Relaxed structures from a DFT study of the aqueous cleavage of the Si-Si bond of SiH-Si under the dimer of a nine-atom cage cut from Si(100) and capped with H (a cluster model of silicon) by F⁻; 3 further explicit waters

They can include metastable forms and fragments. Learned potentials proposed many of the starting structures.

The reactants' complex (1 F, 20 H, 3 O and 9 Si atoms, charge -1, singlet), relaxed in B3LYP-D4 in a continuum of water:
33
pbc="F F F"
Si -2.55 1.353 -0.505
Si -1.912 1.101 -2.75
Si 0.084 2.293 -3.113
Si 1.769 1.659 -1.596
Si 0.967 1.871 0.601
Si -0.767 0.283 0.595
Si -0.043 -1.405 -0.909
Si -1.473 -1.207 -2.768
Si 2.043 -0.671 -1.715
F 0.614 -1.884 3.989
O -1.154 -3.33 2.761
O 0.103 0.562 4.669
O 2.424 -1.642 2.153
H -2.694 2.773 -0.083
H -3.846 0.66 -0.264
H -2.954 1.523 -3.727
H 0.561 2.052 -4.504
H -0.185 3.752 -2.977
H 3.018 2.427 -1.86
H 2.044 1.514 1.566
H 0.477 3.237 0.929
H -1.125 -0.223 1.945
H -0.021 -2.768 -0.308
H -2.744 -1.961 -2.58
H -0.828 -1.682 -4.022
H 2.29 -1.155 -3.1
H 3.178 -1.107 -0.857
H -0.867 -3.351 1.836
H -0.474 -2.765 3.224
H -0.548 0.885 4.029
H 0.279 -0.383 4.395
H 2.602 -0.694 2.075
H 1.732 -1.715 2.869

The products' complex (1 F, 20 H, 3 O and 9 Si atoms, charge -1, singlet), relaxed in B3LYP-D4 in a continuum of water:
33
pbc="F F F"
Si 1.853 -2.751 0.527
Si 1.308 -2.347 -1.717
Si -1.006 -2.668 -1.882
Si -2.172 -1.123 -0.548
Si -1.167 -0.81 1.555
Si 1.183 -0.743 1.543
Si 1.951 1.13 0.321
Si 1.885 -0.071 -1.925
Si -2.492 0.888 -1.709
F 2.122 2.049 1.839
O 0.857 2.349 -0.176
O -1.262 3.306 1.303
O 0.152 2.645 3.643
H 1.163 -3.935 1.115
H 3.319 -2.967 0.701
H 1.984 -3.301 -2.649
H -1.376 -4.045 -1.442
H -1.469 -2.526 -3.293
H -3.549 -1.654 -0.308
H -1.597 -1.961 2.404
H -1.746 0.415 2.174
H 1.584 -0.726 2.985
H 3.422 1.291 0.104
H 3.278 -0.102 -2.493
H 1.062 0.479 -3.057
H -3.326 0.646 -2.917
H -3.196 1.879 -0.849
H -0.522 2.94 0.759
H 0.516 2.231 -1.074
H -1.212 1.492 -2.154
H -1.999 2.693 1.165
H -0.481 2.916 2.943
H 0.932 2.379 3.114

An intermediate (1 F, 20 H, 3 O and 9 Si atoms, charge -1, singlet), relaxed in B3LYP-D4 in a continuum of water:
33
pbc="F F F"
Si 1.229 -1.514 -2.428
Si -0.554 -2.801 -1.599
Si 0.131 -3.646 0.486
Si 0.577 -1.911 2.001
Si 2.093 -0.41 1.034
Si 1.164 0.343 -0.984
Si -1.151 0.816 -1.056
Si -2.281 -1.196 -1.536
Si -1.312 -0.534 2.345
F -1.228 1.727 -2.47
O -0.019 4.349 -1.719
O -0.639 2.737 2.827
O 0.956 3.692 0.799
H 2.531 -2.235 -2.366
H 0.993 -1.115 -3.845
H -0.917 -3.921 -2.517
H 1.28 -4.565 0.212
H -0.961 -4.504 1.036
H 1.222 -2.507 3.215
H 2.322 0.748 1.948
H 3.439 -0.97 0.711
H 1.908 1.504 -1.553
H -1.749 1.764 -0.09
H -2.874 -1.115 -2.906
H -3.384 -1.505 -0.591
H -2.379 -1.621 2.359
H -1.351 -0.331 0.816
H 0.302 4.065 -0.832
H -0.417 3.553 -2.109
H -0.886 1.774 2.819
H -0.209 2.868 3.687
H 1.77 3.167 0.797
H 0.395 3.295 1.51

A reactant or product on its own (1 F, 15 H and 9 Si atoms, singlet), relaxed in B3LYP-D4 in a continuum of water:
25
pbc="F F F"
F -3.012 -2.172 1.53
Si -1.663 -1.226 1.438
Si -2.327 0.805 0.411
Si -1.336 0.74 -1.726
Si 0.784 1.744 -1.66
Si 2.094 0.865 0.082
Si 1.412 1.687 2.172
Si 2.016 -1.482 0.152
Si -0.183 -2.285 -0.058
Si -1.006 -1.553 -2.135
H -1.18 -1.108 2.835
H -3.812 0.79 0.301
H -1.916 2.003 1.188
H -2.19 1.402 -2.751
H 0.655 3.216 -1.475
H 1.477 1.502 -2.956
H 3.508 1.292 -0.128
H 1.127 3.145 2.118
H 0.184 0.986 2.623
H 2.479 1.44 3.177
H 2.617 -1.958 1.428
H 2.813 -2.048 -0.972
H -0.217 -3.764 0.118
H -0.037 -1.789 -3.239
H -2.287 -2.231 -2.472
